Relaxed structures: RhCu5

In RhCu5, every Rh atom was replaced by Ni, Ag or Ir. Each began in the structure of RhCu5, and the atoms and the lattice relaxed within its symmetry.

RhCu5 (R32), relaxed in PBEsol (our DFT code):
{"group": "R32", "cell": {"a": 4.418, "c": 12.582}, "sites": [["Cu", "6c", 0, 0, 0.3328], ["Cu", "9e", 0, 0.3314, 0.5], ["Rh", "3a", 0, 0, 0]]}

RhCu5 (R32), relaxed in r2SCAN+rVV10 (our DFT code):
{"group": "R32", "cell": {"a": 4.418, "c": 12.579}, "sites": [["Cu", "6c", 0, 0, 0.3327], ["Cu", "9e", 0, 0.3308, 0.5], ["Rh", "3a", 0, 0, 0]]}

RhCu5 (R32), relaxed in OFR2 (VASP):
{"group": "R32", "cell": {"a": 4.422, "c": 12.599}, "sites": [["Cu", "6c", 0, 0, 0.3328], ["Cu", "9e", 0, 0.3313, 0.5], ["Rh", "3a", 0, 0, 0]]}

RhCu5 (R32), relaxed in HSE06 (our DFT code):
{"group": "R32", "cell": {"a": 4.483, "c": 12.767}, "sites": [["Cu", "6c", 0, 0, 0.3329], ["Cu", "9e", 0, 0.3325, 0.5], ["Rh", "3a", 0, 0, 0]]}

NiCu5 (R32), relaxed in r2SCAN (our DFT code):
{"group": "R32", "cell": {"a": 4.341, "c": 12.401}, "sites": [["Cu", "6c", 0, 0, 0.3333], ["Cu", "9e", 0, 0.335, 0.5], ["Ni", "3a", 0, 0, 0]]}

NiCu5 (R32), relaxed in PBEsol (our DFT code):
{"group": "R32", "cell": {"a": 4.327, "c": 12.359}, "sites": [["Cu", "6c", 0, 0, 0.3333], ["Cu", "9e", 0, 0.335, 0.5], ["Ni", "3a", 0, 0, 0]]}

NiCu5 (R32), relaxed in r2SCAN+rVV10 (our DFT code):
{"group": "R32", "cell": {"a": 4.324, "c": 12.348}, "sites": [["Cu", "6c", 0, 0, 0.3333], ["Cu", "9e", 0, 0.3349, 0.5], ["Ni", "3a", 0, 0, 0]]}

NiCu5 (R32), relaxed in OFR2 (VASP):
{"group": "R32", "cell": {"a": 4.326, "c": 12.364}, "sites": [["Cu", "6c", 0, 0, 0.3333], ["Cu", "9e", 0, 0.3349, 0.5], ["Ni", "3a", 0, 0, 0]]}

NiCu5 (R32), relaxed in HSE06 (our DFT code):
{"group": "R32", "cell": {"a": 4.4, "c": 12.547}, "sites": [["Cu", "6c", 0, 0, 0.3334], ["Cu", "9e", 0, 0.3356, 0.5], ["Ni", "3a", 0, 0, 0]]}

AgCu5 (R32), relaxed in PBEsol (our DFT code):
{"group": "R32", "cell": {"a": 4.48, "c": 12.723}, "sites": [["Ag", "3a", 0, 0, 0], ["Cu", "6c", 0, 0, 0.3317], ["Cu", "9e", 0, 0.3253, 0.5]]}

AgCu5 (R32), relaxed in r2SCAN+rVV10 (our DFT code):
{"group": "R32", "cell": {"a": 4.484, "c": 12.723}, "sites": [["Ag", "3a", 0, 0, 0], ["Cu", "6c", 0, 0, 0.3315], ["Cu", "9e", 0, 0.3247, 0.5]]}

AgCu5 (R32), relaxed in OFR2 (VASP):
{"group": "R32", "cell": {"a": 4.485, "c": 12.737}, "sites": [["Ag", "3a", 0, 0, 0], ["Cu", "6c", 0, 0, 0.3317], ["Cu", "9e", 0, 0.325, 0.5]]}

AgCu5 (R32), relaxed in HSE06 (our DFT code):
{"group": "R32", "cell": {"a": 4.572, "c": 12.977}, "sites": [["Ag", "3a", 0, 0, 0], ["Cu", "6c", 0, 0, 0.3316], ["Cu", "9e", 0, 0.3252, 0.5]]}

IrCu5 (R32), relaxed in PBEsol (our DFT code):
{"group": "R32", "cell": {"a": 4.433, "c": 12.617}, "sites": [["Cu", "6c", 0, 0, 0.3332], ["Cu", "9e", 0, 0.3332, 0.5], ["Ir", "3a", 0, 0, 0]]}

IrCu5 (R32), relaxed in r2SCAN+rVV10 (our DFT code):
{"group": "R32", "cell": {"a": 4.433, "c": 12.616}, "sites": [["Cu", "6c", 0, 0, 0.3332], ["Cu", "9e", 0, 0.3326, 0.5], ["Ir", "3a", 0, 0, 0]]}

IrCu5 (R32), relaxed in OFR2 (VASP):
{"group": "R32", "cell": {"a": 4.439, "c": 12.638}, "sites": [["Cu", "6c", 0, 0, 0.3333], ["Cu", "9e", 0, 0.3332, 0.5], ["Ir", "3a", 0, 0, 0]]}

IrCu5 (R32), relaxed in HSE06 (our DFT code):
{"group": "R32", "cell": {"a": 4.495, "c": 12.774}, "sites": [["Cu", "6c", 0, 0, 0.3335], ["Cu", "9e", 0, 0.3346, 0.5], ["Ir", "3a", 0, 0, 0]]}

AgCu5 (R32), held on the lattice of RhCu5, relaxed in r2SCAN (our DFT code):
{"group": "R32", "cell": {"a": 4.437, "c": 12.631}, "sites": [["Ag", "3a", 0, 0, 0], ["Cu", "6c", 0, 0, 0.3315], ["Cu", "9e", 0, 0.325, 0.5]]}

AgCu5 (R32), held on the lattice of RhCu5, relaxed in PBEsol (our DFT code):
{"group": "R32", "cell": {"a": 4.418, "c": 12.582}, "sites": [["Ag", "3a", 0, 0, 0], ["Cu", "6c", 0, 0, 0.3317], ["Cu", "9e", 0, 0.3256, 0.5]]}

AgCu5 (R32), held on the lattice of RhCu5, relaxed in r2SCAN+rVV10 (our DFT code):
{"group": "R32", "cell": {"a": 4.418, "c": 12.579}, "sites": [["Ag", "3a", 0, 0, 0], ["Cu", "6c", 0, 0, 0.3315], ["Cu", "9e", 0, 0.3251, 0.5]]}

AgCu5 (R32), held on the lattice of RhCu5, relaxed in OFR2 (VASP):
{"group": "R32", "cell": {"a": 4.422, "c": 12.599}, "sites": [["Ag", "3a", 0, 0, 0], ["Cu", "6c", 0, 0, 0.3316], ["Cu", "9e", 0, 0.3254, 0.5]]}

AgCu5 (R32), held on the lattice of RhCu5, relaxed in HSE06 (our DFT code):
{"group": "R32", "cell": {"a": 4.483, "c": 12.767}, "sites": [["Ag", "3a", 0, 0, 0], ["Cu", "6c", 0, 0, 0.3315], ["Cu", "9e", 0, 0.3255, 0.5]]}
